Relaxed structures from a DFT study of the aqueous cleavage of the Si-F bond of SiF3-F by HO2⁻ (keeping its O-O bond); 3 further explicit waters

They can include metastable forms and fragments. Learned potentials proposed many of the starting structures.

The reactants' complex (4 F, 7 H, 5 O and 1 Si atoms, charge -1, singlet), relaxed in B3LYP-D4 in a continuum of water:
17
pbc="F F F"
F 2.039 1.047 0.834
Si 0.849 1.148 1.854
F -0.36 1.912 1.207
F 1.334 1.954 3.116
F 0.407 -0.288 2.311
O -0.377 -0.701 -0.797
O -0.896 -1.403 -1.973
O 0.288 1.58 -1.958
O 1.777 -2.099 -0.222
O -2.532 -0.511 0.706
H -1.145 -2.271 -1.614
H 0.025 0.726 -1.494
H -0.309 2.249 -1.594
H 0.967 -1.54 -0.441
H 2.518 -1.628 -0.629
H -2.887 0.377 0.556
H -1.699 -0.552 0.137

The products' complex (4 F, 7 H, 5 O and 1 Si atoms, charge -1, singlet), relaxed in B3LYP-D4 in a continuum of water:
17
pbc="F F F"
F -0.702 -0.568 -1.425
Si 0.458 -1.626 -0.845
F 0.464 -2.428 -2.278
F 1.63 -2.7 -0.243
F -1.092 2.591 0.403
O -0.52 -2.236 0.412
O -1.892 -1.804 0.524
O -1.58 0.422 1.995
O 1.51 -0.331 -0.658
O 0.849 2.215 -0.96
H -1.804 -0.971 1.067
H -0.795 0.324 2.556
H -1.39 1.204 1.431
H 2.379 -0.551 -0.293
H 1.136 1.261 -0.852
H 1.598 2.756 -0.662
H -0.25 2.441 -0.174

An intermediate (4 F, 7 H, 5 O and 1 Si atoms, charge -1, singlet), relaxed in B3LYP-D4 in a continuum of water:
17
pbc="F F F"
F -1.792 -1.043 -1.921
Si -1.989 0.273 -0.968
F -0.809 1.087 -1.93
F -3.088 1.379 -1.46
F -3.177 -0.534 -0.093
O 1.49 1.544 0.119
O 1.776 1.556 -1.297
O -1.093 0.488 0.409
O 2.452 -0.772 1.001
O -0.026 -1.739 1.65
H 0.889 1.36 -1.678
H -0.236 0.959 0.303
H 2.821 -1.325 0.295
H 1.601 -1.211 1.259
H -0.52 -0.965 1.29
H -0.209 -1.739 2.601
H 1.91 0.682 0.42

An intermediate (4 F, 7 H, 5 O and 1 Si atoms, charge -1, singlet), relaxed in B3LYP-D4 in a continuum of water:
17
pbc="F F F"
F -1.533 0.143 -1.68
Si -1.969 -0.267 -0.158
F -3.568 -0.492 0.097
F -1.783 -1.884 -0.525
F -2.126 1.36 0.239
O -0.841 -0.306 1.121
O -0.168 -1.529 1.474
O 2.007 0.998 -1.045
O 1.604 -1.646 -0.513
O 1.008 1.709 1.402
H 0.512 -1.618 0.743
H 1.654 1.362 -0.194
H 1.398 1.32 -1.727
H 1.204 -2.066 -1.291
H 1.756 -0.702 -0.778
H 0.277 1.048 1.379
H 0.567 2.57 1.456

An intermediate (4 F, 7 H, 5 O and 1 Si atoms, charge -1, singlet), relaxed in B3LYP-D4 in a continuum of water:
17
pbc="F F F"
F 1.015 0.623 2.396
Si -0.03 1.137 1.157
F -1.182 1.648 2.267
F -1.011 1.527 -0.15
F 0.73 2.639 1.117
O 0.043 -1.601 1.599
O -0.719 -0.509 1.025
O -1.627 -1.529 -1.296
O 1.33 0.563 -0.073
O 0.613 -0.451 -2.351
H 0.614 -1.139 2.246
H -1.611 -2.494 -1.208
H -1.343 -1.18 -0.41
H 2.011 1.235 -0.238
H 1.039 0.202 -0.981
H 0.367 0.228 -2.998
H -0.239 -0.899 -2.102

An intermediate (4 F, 7 H, 5 O and 1 Si atoms, charge -1, singlet), relaxed in B3LYP-D4 in a continuum of water:
17
pbc="F F F"
F -1.97 -2.371 0.168
Si -0.888 -1.19 0.599
F 0.148 -2.239 1.449
F 0.094 -1.385 -0.746
F -1.647 -0.832 2.058
O 0.563 0.281 1.252
O 1.618 -0.196 2.111
O -0.477 1.656 -2.095
O 1.829 1.39 -0.714
O -1.605 0.167 -0.162
H 1.452 -1.163 2.074
H -0.534 1.172 -2.933
H 1.072 1.52 -1.346
H 1.079 0.68 0.465
H 2.431 0.773 -1.157
H -0.946 1.085 -1.429
H -2.218 0.652 0.408

A reactant or product on its own (3 F, 1 H, 2 O and 1 Si atoms, singlet), relaxed in B3LYP-D4 in a continuum of water:
7
pbc="F F F"
O 1.157 1.157 0.524
O -0.263 1.008 0.237
Si -0.443 -0.489 -0.4
F -0.075 -1.635 0.62
F -1.965 -0.609 -0.789
F 0.443 -0.701 -1.689
H 1.147 1.268 1.496
